Relaxed surfaces of BaScCuS3 (Cmcm)

Miller indices refer to the conventional cell with roughly a = 3.9 Å, b = 13.4 Å, c = 9.8 Å. A slab's termination, or an adsorbate's site, needn't be the most stable one. Unless it was free, the lattice is the bulk crystal's, which may come from another functional.

A (130) slab (8 Ba, 8 Cu, 24 S and 8 Sc atoms), relaxed in r2SCAN:
48
Lattice="8.9051 0 0 0 9.8047 0 0 0 26.9778" pbc="T T F"
Cu 5.346 7.354 8.387
Ba 0.048 7.354 8.502
S 3.123 7.354 8.516
S 6.305 5.405 8.766
S 6.305 9.303 8.766
S 1.26 0.475 9.439
S 1.26 4.428 9.439
Sc 3.848 4.958 9.351
Sc 3.848 9.749 9.351
S 4.392 2.451 9.46
Ba 7.625 2.451 9.505
Cu 2.182 2.451 10.164
Cu 2.87 7.354 10.841
Ba 6.44 7.354 11.44
S 0.624 7.354 11.502
S 3.806 5.464 11.777
S 3.806 9.243 11.777
Sc 1.194 0.022 12.005
Sc 1.194 4.88 12.005
S 7.59 0.545 12.337
S 7.59 4.357 12.337
S 1.888 2.451 12.515
Ba 5.021 2.451 12.563
Cu 8.557 2.451 13.142
Cu 0.279 7.354 13.836
Ba 3.815 7.354 14.414
S 6.948 7.354 14.463
S 1.246 5.448 14.641
S 1.246 9.26 14.641
Sc 7.642 4.925 14.973
Sc 7.642 9.782 14.973
S 5.03 0.562 15.201
S 5.03 4.341 15.201
Ba 2.395 2.451 15.538
S 8.211 2.451 15.475
Cu 5.965 2.451 16.137
Cu 6.654 7.354 16.814
S 7.575 5.377 17.539
Ba 1.211 7.354 17.473
S 4.444 7.354 17.518
S 7.575 9.33 17.539
Sc 4.988 0.055 17.627
Sc 4.988 4.847 17.627
S 2.53 0.502 18.212
S 2.53 4.4 18.212
S 5.712 2.451 18.462
Ba 8.787 2.451 18.476
Cu 3.489 2.451 18.591

A (011) slab (6 Ba, 6 Cu, 18 S and 6 Sc atoms), relaxed in r2SCAN:
36
Lattice="3.8941 0 0 0 16.6391 0 0 0 28.2031" pbc="T T F"
Cu 0 3.559 8.228
S 1.947 4.633 8.504
S 0 1.372 8.77
S 1.947 9.213 9.543
Sc 1.947 2.487 9.999
Ba 0 6.473 10.066
Sc 0 10.816 10.234
S 1.947 12.587 10.288
Ba 0 15.123 10.342
S 0 3.603 11.588
S 1.947 0.418 11.673
Cu 1.947 9.069 11.818
Cu 0 1.455 12.393
S 0 10.138 12.619
S 1.947 6.943 12.662
S 0 14.585 13.503
Ba 1.947 3.849 14.046
Sc 0 7.973 14.102
Sc 1.947 16.292 14.102
Ba 1.947 12.097 14.157
S 0 1.361 14.7
S 1.947 9.003 15.541
S 0 5.808 15.584
Cu 0 14.49 15.81
Cu 1.947 6.876 16.385
S 1.947 15.528 16.531
S 0 12.343 16.615
Ba 0 0.822 17.861
S 1.947 3.359 17.915
Sc 0 5.13 17.969
Ba 0 9.472 18.137
Sc 1.947 13.459 18.205
S 1.947 6.732 18.66
S 0 14.574 19.433
S 1.947 11.313 19.699
Cu 0 12.387 19.975
